Relaxed structures from a DFT study of these cases:
- an inhibitor layer of trimethylamine (bound by NMe3 → C3H8N* + ½ H2) on bare Mo(110)
- a full inhibitor layer of trimethylamine (bound by NMe3 → C3H8N* + ½ H2) on bare Mo(110)

They can include metastable forms and reference structures, such as a clean host or a free molecule. Learned potentials proposed many of the starting structures, and made any amorphous part.

A slab (C12H32Mo88N4), relaxed in r2SCAN+rVV10 with the first 44 atoms held:
136
Lattice="12.9631 0 0 -6.1003 11.8623 0 0 0 22.5" pbc="T T F"
Mo 6.482 0 6
Mo 9.15 0.539 6
Mo 11.819 1.078 6
Mo 1.525 1.618 6
Mo 4.194 2.157 6
Mo 6.863 2.696 6
Mo 9.532 3.235 6
Mo -0.762 3.774 6
Mo 1.906 4.314 6
Mo 4.575 4.853 6
Mo 7.244 5.392 6
Mo -3.05 5.931 6
Mo -0.381 6.47 6
Mo 2.288 7.01 6
Mo 4.957 7.549 6
Mo 7.625 8.088 6
Mo -2.669 8.627 6
Mo 0 9.166 6
Mo 2.669 9.706 6
Mo 5.338 10.245 6
Mo -4.957 10.784 6
Mo -2.288 11.323 6
Mo 0 0 8.223
Mo 2.669 0.539 8.223
Mo 5.338 1.078 8.223
Mo 8.007 1.618 8.223
Mo 10.676 2.157 8.223
Mo 0.381 2.696 8.223
Mo 3.05 3.235 8.223
Mo 5.719 3.774 8.223
Mo 8.388 4.314 8.223
Mo -1.906 4.853 8.223
Mo 0.763 5.392 8.223
Mo 3.431 5.931 8.223
Mo 6.1 6.47 8.223
Mo 8.769 7.01 8.223
Mo -1.525 7.549 8.223
Mo 1.144 8.088 8.223
Mo 3.813 8.627 8.223
Mo 6.482 9.166 8.223
Mo -3.813 9.706 8.223
Mo -1.144 10.245 8.223
Mo 1.525 10.784 8.223
Mo 4.194 11.323 8.223
Mo 9.136 0.542 10.443
Mo 9.545 3.236 10.449
Mo -0.386 6.475 10.45
Mo 2.282 7.006 10.448
Mo 7.625 8.081 10.449
Mo 11.817 1.081 10.479
Mo 1.529 1.62 10.465
Mo 4.214 2.172 10.457
Mo 6.867 2.712 10.469
Mo -0.748 3.775 10.466
Mo 1.902 4.302 10.46
Mo 4.583 4.854 10.469
Mo 7.237 5.386 10.466
Mo 9.914 5.92 10.459
Mo 4.96 7.565 10.452
Mo -2.658 8.643 10.458
Mo 0.006 9.174 10.46
Mo 2.683 9.714 10.461
Mo 5.339 10.252 10.466
Mo -4.966 10.777 10.464
Mo -2.289 11.328 10.457
Mo 0.375 11.858 10.462
Mo 2.65 0.516 12.565
Mo 5.369 1.053 12.599
Mo 8.038 1.655 12.562
Mo 10.644 2.17 12.56
Mo 3.03 3.245 12.604
Mo 8.379 4.363 12.625
Mo -1.944 4.862 12.592
Mo 0.805 5.376 12.612
Mo 3.46 5.963 12.569
Mo 6.139 6.48 12.624
Mo 8.821 7.081 12.589
Mo -1.505 7.517 12.577
Mo 1.142 8.045 12.581
Mo 3.786 8.591 12.57
Mo 6.459 9.16 12.639
Mo -3.8 9.694 12.571
Mo 1.529 10.814 12.614
Mo -6.085 11.835 12.623
Mo 5.705 3.756 12.75
Mo -1.134 10.226 12.716
Mo 4.152 11.284 12.702
Mo 0.346 2.695 12.756
C 1.43 3.863 14.379
C 6.806 4.936 14.398
C -0.106 11.293 14.427
C 6.121 10.739 14.483
H 2.474 3.621 14.703
H 1.262 4.917 14.725
H 6.555 5.97 14.749
H 6.348 9.663 14.722
H 5.706 0.446 14.778
H 7.854 4.771 14.754
H 0.934 11.124 14.795
N 4.694 10.986 14.889
N 5.894 3.953 15.027
N -1.031 10.276 14.968
N 0.483 2.949 15.051
H 4.236 8.932 15.069
H 11.159 1.16 15.173
H 7.409 2.52 15.241
H -0.955 4.469 15.211
H 0.511 8.871 15.19
H 6.796 11.277 15.169
H -2.562 11.678 15.209
H 1.923 1.459 15.325
H 4.356 5.359 15.262
C 4.123 9.862 15.641
C 10.675 0.337 15.703
C -0.375 9.212 15.731
C -2.14 10.828 15.749
H 9.62 0.58 15.84
C 6.601 2.957 15.834
C -0.528 3.674 15.827
C 4.854 4.58 15.844
H -1.063 8.37 15.833
H 3.061 10.038 15.815
C 1.154 1.97 15.908
H -2.913 10.064 15.857
H 5.901 2.171 16.123
H -1.326 2.996 16.126
H 4.124 3.822 16.133
H 0.429 1.239 16.263
H 4.65 9.741 16.6
H 11.155 0.192 16.684
H 7.02 3.423 16.737
H -0.07 4.117 16.723
H 5.295 5.024 16.749
H -0.084 9.58 16.726
H -1.791 11.149 16.741
H 1.613 2.47 16.774
